Relaxed point defects in CoNi2 (P-3m1)

Each is one defect in a periodic cell, named by the atoms that it adds and removes. Nearby atoms may have rearranged, and its site needn't be the most stable one. Unless it was free, the lattice is the bulk crystal's, which may come from another functional.

One interstitial H atom (Co12HNi24, net moment 38.7 μB), relaxed in r2SCAN with the lattice free:
37
Lattice="4.918 0 -12.1809 -2.459 -4.2591 -12.1809 0 0 -18.2714" pbc="T T T"
Ni 2.46 -2.843 -34.528
Ni 1.236 -3.549 -32.489
Co 0.004 -4.252 -30.466
Co 1.239 -2.128 -30.464
Ni 3.667 -0.726 -28.46
Ni 0.015 -2.831 -28.447
Ni 2.464 -2.844 -28.441
Ni 1.233 -3.552 -26.402
Ni -1.203 -3.534 -26.38
Ni 2.448 -1.43 -26.393
Co 1.225 -2.133 -24.376
Co 2.46 -0.008 -24.374
Ni -0.013 -2.833 -22.357
Ni 2.46 -2.811 -22.369
Ni 1.227 -0.711 -22.351
Ni 3.694 -0.71 -22.347
Ni -1.229 -3.554 -20.308
Ni 1.206 -3.537 -20.29
Ni 0.004 -1.418 -20.312
Ni 2.46 -1.404 -20.302
Co -1.222 -2.135 -18.285
Co 1.232 -2.13 -18.284
Co 3.685 -2.125 -18.283
Ni 0.004 -2.856 -16.266
Ni 1.257 -0.724 -16.279
Ni 3.693 -0.706 -16.26
H 0.002 -0.001 -15.239
Ni -1.23 -3.55 -14.221
Ni 0.003 -1.449 -14.199
Ni 2.476 -1.427 -14.212
Co -1.227 -2.13 -12.194
Co 0.002 -0.001 -12.177
Co 2.461 -0.001 -12.194
Ni 1.23 -0.708 -10.166
Ni -0.001 -1.416 -8.127
Co 0.002 -0.001 -6.103
Co 0.002 -0.001 -0.029
